Relaxed structures: P3121 GeO2(10-10) on I41/amd TiO2(101)

2 cells of GeO2(10-10) on 3 of TiO2(101), with [1-21-3] along [1-3-1]; the film is strained by +3.9% and +0.5% in the plane and −1.1% along its normal. The learned potential PET-MAD placed the film on the substrate, for up to three pairs of terminations. DFT then relaxed up to 6 Å on each side of the interface, with the rest of the substrate held and the rest of the film rigid, and the same atoms of each slab alone.

The strained slab of P3121 GeO2(10-10) alone (30 Ge and 60 O atoms), relaxed in r2SCAN+rVV10:
90
Lattice="-5.678 -5.1208 0 5.678 -5.1208 0 0 0 33.6" pbc="T T F"
O -1.48 -4.083 7.183
O 4.196 -4.062 7.182
O -0.616 -1.423 8.034
Ge -0.312 -8.226 8.085
O -0.585 -6.543 8.082
Ge -0.324 -3.102 8.081
O 1.365 -8.579 8.198
O 1.356 -3.44 8.204
Ge -1.67 -5.268 8.51
Ge 4 -5.261 8.496
O -3.224 -5.721 9.048
O 2.446 -5.711 9.037
O -0.591 -9.328 9.552
O -0.596 -4.193 9.559
Ge -4.164 -4.387 9.799
Ge 1.51 -4.379 9.797
O -2.936 -3.221 10.317
O 2.749 -3.224 10.317
O -4.637 -5.217 11.294
O 1.04 -5.215 11.292
O -1.665 -6.139 11.483
O 4.013 -6.14 11.482
Ge -2.305 -7.742 11.813
Ge -2.305 -2.622 11.813
Ge -0.432 -5.155 12.262
Ge 5.246 -5.155 12.262
O -0.97 -8.634 12.52
O -0.97 -3.513 12.52
O 1.992 -7.834 12.854
O 1.992 -2.713 12.854
O 0.058 -5.83 13.799
O 0.058 -0.709 13.799
Ge 1.483 -6.79 14.154
Ge 1.483 -1.669 14.154
O -2.811 -5.77 14.493
O 2.867 -5.77 14.493
O 1.013 -7.804 15.492
O 1.013 -2.683 15.492
O -1.748 -8.632 15.772
O -1.748 -3.511 15.772
Ge -2.283 -5.151 16.039
Ge 3.395 -5.151 16.039
Ge -0.432 -7.716 16.484
Ge -0.432 -2.595 16.484
O -0.97 -6.074 16.742
O -0.97 -0.953 16.742
O -3.686 -5.273 17.077
O 1.992 -5.273 17.077
O 0.058 -8.39 18.021
O 0.058 -3.27 18.021
Ge -4.195 -4.229 18.376
Ge 1.483 -4.229 18.376
O -2.811 -3.21 18.715
O 2.867 -3.21 18.715
O -4.665 -5.244 19.714
O 1.013 -5.244 19.714
O -1.748 -6.071 19.994
O 3.93 -6.071 19.994
Ge -2.283 -7.711 20.261
Ge -2.283 -2.59 20.261
Ge -0.432 -5.155 20.706
Ge 5.246 -5.155 20.706
O -0.97 -8.634 20.964
O -0.97 -3.513 20.964
O 1.992 -7.834 21.299
O 1.992 -2.713 21.299
O 0.083 -5.818 22.236
O 0.083 -0.697 22.236
Ge 1.537 -6.72 22.568
Ge 1.537 -1.599 22.568
O -2.758 -5.641 22.741
O 2.92 -5.642 22.741
O 1.152 -7.541 24.042
O 1.152 -2.42 24.042
O -1.632 -8.459 24.087
O -1.632 -3.338 24.087
Ge -2.287 -4.95 24.262
Ge 3.391 -4.95 24.262
O -1.069 -5.853 25.122
O 4.609 -5.853 25.122
O -3.749 -4.833 25.253
O 1.929 -4.833 25.253
Ge 1.499 -8.291 25.581
Ge -1.333 -7.512 25.557
Ge 1.499 -3.17 25.581
Ge -1.333 -2.391 25.557
O 0.015 -8.125 26.478
O -2.834 -7.596 26.468
O 2.844 -7.596 26.468
O 0.015 -3.004 26.478

The interface (30 Ge, 132 O and 36 Ti atoms), relaxed in r2SCAN+rVV10:
198
Lattice="-5.678 -5.1208 0 5.678 -5.1208 0 0 0 56" pbc="T T F"
O -0.004 -9.292 7.453
O -1.897 -4.171 7.453
O 1.888 -4.171 7.453
O -1.895 -7.179 8.086
O 1.89 -7.179 8.086
O -0.002 -2.058 8.086
Ti -0.004 -7.681 8.308
Ti -1.896 -2.56 8.308
Ti 1.889 -2.56 8.308
O -3.788 -5.726 8.857
O -0.003 -5.726 8.857
O 3.782 -5.726 8.857
Ti -1.901 -5.349 8.875
Ti 1.884 -5.349 8.875
Ti -0.009 -0.228 8.875
O -0.002 -8.616 9.817
O -1.895 -3.495 9.817
O 1.891 -3.495 9.817
O -1.894 -5.74 10.914
O 1.891 -5.74 10.914
O -0.001 -0.619 10.914
Ti 0.004 -9.104 11.711
Ti -1.888 -3.983 11.711
Ti 1.897 -3.983 11.711
O -3.785 -3.581 11.838
O 0 -3.581 11.838
O 3.785 -3.581 11.838
O 0 -7.223 12.393
O -1.893 -2.102 12.393
O 1.893 -2.102 12.393
Ti -1.893 -6.856 12.539
Ti 1.893 -6.856 12.539
Ti 0 -1.735 12.539
O 0 -10.133 13.272
O -1.893 -5.012 13.272
O 1.893 -5.012 13.272
O -1.893 -7.189 14.444
O 1.893 -7.189 14.444
O 0 -2.068 14.444
Ti -1.893 -5.345 15.177
Ti 1.893 -5.345 15.177
Ti 0 -0.224 15.177
O -3.785 -4.978 15.323
O 0 -4.978 15.323
O 3.785 -4.978 15.323
O 0 -8.622 15.91
O -1.893 -3.501 15.91
O 1.893 -3.501 15.91
Ti -1.893 -8.255 16.056
Ti 1.893 -8.255 16.056
Ti 0 -3.134 16.056
O -1.893 -6.411 16.79
O 1.893 -6.411 16.79
O 0 -1.291 16.79
O -3.785 -3.467 17.961
O 0 -3.467 17.961
O 3.785 -3.467 17.961
Ti -1.893 -6.744 18.694
Ti 1.893 -6.744 18.694
Ti 0 -1.623 18.694
O -3.785 -6.377 18.84
O 0 -6.377 18.84
O 3.785 -6.377 18.84
O 0 -10.021 19.427
O -1.893 -4.9 19.427
O 1.893 -4.9 19.427
Ti -3.785 -4.533 19.573
Ti 0 -4.533 19.573
Ti 3.785 -4.533 19.573
O -1.893 -7.81 20.307
O 1.893 -7.81 20.307
O 0 -2.69 20.307
O -3.785 -4.866 21.478
O 0 -4.866 21.478
O 3.785 -4.866 21.478
Ti -1.893 -8.143 22.211
Ti 1.893 -8.143 22.211
Ti 0 -3.022 22.211
O 1.891 -2.63 22.348
O -0.001 -7.78 22.361
O -1.89 -2.665 22.373
O -1.892 -6.295 22.945
O 1.891 -6.315 22.946
O 0.007 -1.181 22.973
Ti 0.006 -5.966 23.11
Ti -3.787 -5.933 23.051
Ti 3.784 -5.916 23.141
O -3.81 -4.078 23.826
O 0.031 -4.088 23.793
O 3.754 -4.094 23.811
O 3.77 -6.264 25.02
O -3.727 -6.231 25.001
O 0.006 -6.242 25.022
Ti -0.035 -4.414 25.624
Ti -3.771 -4.283 25.698
O -0.057 -9 25.774
Ti 3.77 -4.501 25.784
O -1.915 -4.114 25.851
O 1.917 -3.992 25.856
O 0.014 -2.582 26.356
Ti 1.865 -2.142 26.479
O 1.929 -7.726 26.641
O -1.971 -7.576 26.65
Ti -0.094 -7.352 26.782
Ti -1.84 -2.166 26.871
O 3.885 -5.53 27.349
O -4.21 -5.49 27.352
O 0.058 -5.379 27.39
O -0.12 -8.263 28.375
O -1.304 -3.037 28.451
Ge -4.949 -4.626 28.726
Ge -0.062 -4.225 28.734
O 1.511 -3.357 28.872
O -3.483 -4.026 29.429
O -0.115 -0.586 29.802
O -0.283 -5.277 30.097
O 2.783 -6.457 30.296
O -2.865 -6.429 30.324
Ge 2.216 -2.935 30.458
Ge 2.333 -8.068 30.768
Ge 4.16 -5.527 30.835
O 3.595 -3.885 30.948
Ge -1.678 -5.425 31.14
O 0.768 -8.086 31.545
O 0.88 -3.07 31.581
O -2.127 -3.816 31.685
O -1.011 -0.987 32.411
O -1.124 -6.173 32.61
Ge 0.32 -7.095 32.902
Ge 0.346 -2.007 32.862
O -3.952 -6.109 33.221
O 1.738 -6.119 33.222
O -0.136 -8.129 34.216
O -0.136 -3.008 34.216
O -2.896 -3.836 34.497
O 2.782 -3.836 34.497
Ge -3.431 -5.475 34.763
Ge 2.247 -5.475 34.763
Ge -1.58 -8.041 35.209
Ge -1.581 -2.92 35.209
O -2.119 -6.399 35.466
O 3.559 -6.399 35.466
O -4.835 -5.598 35.801
O 0.843 -5.598 35.801
O -1.09 -8.715 36.745
O -1.09 -3.595 36.745
Ge 0.334 -9.675 37.101
Ge 0.334 -4.554 37.101
O 1.719 -8.655 37.44
O 1.719 -3.535 37.44
O -0.136 -5.569 38.439
O -0.136 -0.448 38.439
O -2.896 -6.396 38.719
O 2.782 -6.396 38.719
Ge 2.247 -8.036 38.986
Ge 2.247 -2.915 38.986
Ge -1.58 -5.48 39.431
Ge 4.097 -5.48 39.431
O -2.119 -3.838 39.688
O 3.559 -3.838 39.688
O 0.843 -8.159 40.023
O 0.843 -3.038 40.023
O -1.09 -6.155 40.968
O -1.09 -1.034 40.968
Ge 0.334 -7.115 41.323
Ge 0.334 -1.994 41.323
O -3.959 -6.095 41.662
O 1.719 -6.095 41.662
O -0.136 -8.129 42.661
O -0.136 -3.008 42.661
O -2.896 -3.836 42.941
O 2.782 -3.836 42.941
Ge -3.431 -5.475 43.208
Ge 2.247 -5.475 43.208
Ge -1.582 -8.036 43.643
Ge -1.582 -2.915 43.643
O -2.126 -6.401 43.918
O 3.552 -6.401 43.918
O -4.841 -5.575 44.242
O 0.837 -5.575 44.242
O -1.074 -8.695 45.183
O -1.074 -3.574 45.183
Ge 0.369 -9.637 45.541
Ge 0.369 -4.516 45.541
O -3.894 -3.631 46.002
O 1.784 -3.631 46.002
O -0.335 -5.552 46.8
O -0.335 -0.431 46.8
O -3.096 -6.357 47.16
O 2.582 -6.357 47.16
Ge -1.905 -5.176 47.36
Ge 3.773 -5.176 47.36
Ge 1.889 -7.956 47.64
Ge 1.889 -2.835 47.64
O -2.292 -3.735 48.165
O 3.386 -3.735 48.165
O 0.502 -7.98 48.522
O 0.502 -2.859 48.522

The strained slab of P3121 GeO2(10-10) alone (30 Ge and 60 O atoms), relaxed in r2SCAN+rVV10:
90
Lattice="-5.678 -5.1208 0 5.678 -5.1208 0 0 0 33.6" pbc="T T F"
O 1.802 -8.472 7.04
O -1.022 -7.946 7.049
O 1.803 -3.352 7.04
O -1.022 -2.826 7.048
Ge 0.321 -8.64 7.938
Ge 0.321 -3.519 7.938
Ge -2.525 -7.864 7.959
Ge -2.525 -2.744 7.959
O -0.11 -5.182 8.268
O 5.569 -5.183 8.268
O -2.789 -6.205 8.393
O 2.889 -6.206 8.393
Ge -1.575 -5.302 9.254
Ge 4.103 -5.301 9.255
O -2.228 -3.69 9.428
O 3.45 -3.689 9.429
O 0.665 -7.894 9.482
O 0.665 -2.773 9.482
O -1.103 -5.997 10.774
O 4.575 -5.997 10.775
Ge 0.297 -7.054 10.948
Ge 0.297 -1.933 10.948
O -3.94 -6.126 11.266
O 1.738 -6.127 11.266
O -0.117 -8.141 12.255
O -0.117 -3.021 12.255
O -2.878 -3.848 12.535
O 2.8 -3.848 12.535
Ge -3.413 -5.488 12.802
Ge 2.265 -5.488 12.802
Ge -1.562 -8.053 13.247
Ge -1.562 -2.932 13.247
O -2.1 -6.411 13.504
O 3.578 -6.411 13.504
O -4.816 -5.61 13.839
O 0.862 -5.61 13.839
O -1.072 -8.728 14.784
O -1.072 -3.607 14.784
Ge 0.353 -9.688 15.139
Ge 0.353 -4.567 15.139
O 1.737 -8.668 15.478
O 1.737 -3.547 15.478
O -0.117 -5.581 16.477
O -0.117 -0.46 16.477
O -2.878 -6.409 16.757
O 2.8 -6.409 16.757
Ge 2.265 -8.048 17.024
Ge 2.265 -2.927 17.024
Ge -1.562 -5.493 17.469
Ge 4.116 -5.493 17.469
O -2.1 -3.851 17.727
O 3.578 -3.851 17.727
O 0.861 -8.171 18.062
O 0.862 -3.05 18.062
O -1.072 -6.167 19.006
O -1.072 -1.046 19.006
Ge 0.353 -7.127 19.361
Ge 0.353 -2.006 19.361
O -3.941 -6.107 19.7
O 1.737 -6.107 19.7
O -0.117 -8.141 20.699
O -0.117 -3.021 20.699
O -2.878 -3.848 20.979
O 2.8 -3.848 20.979
Ge -3.413 -5.488 21.246
Ge 2.265 -5.488 21.246
Ge -1.563 -8.048 21.681
Ge -1.563 -2.928 21.681
O -2.108 -6.413 21.956
O 3.57 -6.413 21.956
O -4.823 -5.587 22.28
O 0.855 -5.587 22.28
O -1.055 -8.707 23.221
O -1.055 -3.587 23.221
Ge 0.387 -9.649 23.579
Ge 0.387 -4.529 23.579
O -3.875 -3.643 24.04
O 1.803 -3.643 24.04
O -0.316 -5.564 24.838
O -0.316 -0.444 24.838
O -3.077 -6.37 25.198
O 2.601 -6.37 25.198
Ge -1.887 -5.189 25.398
Ge 3.791 -5.189 25.398
Ge 1.907 -7.968 25.678
Ge 1.907 -2.847 25.678
O -2.273 -3.747 26.203
O 3.405 -3.747 26.203
O 0.52 -7.992 26.561
O 0.52 -2.872 26.561
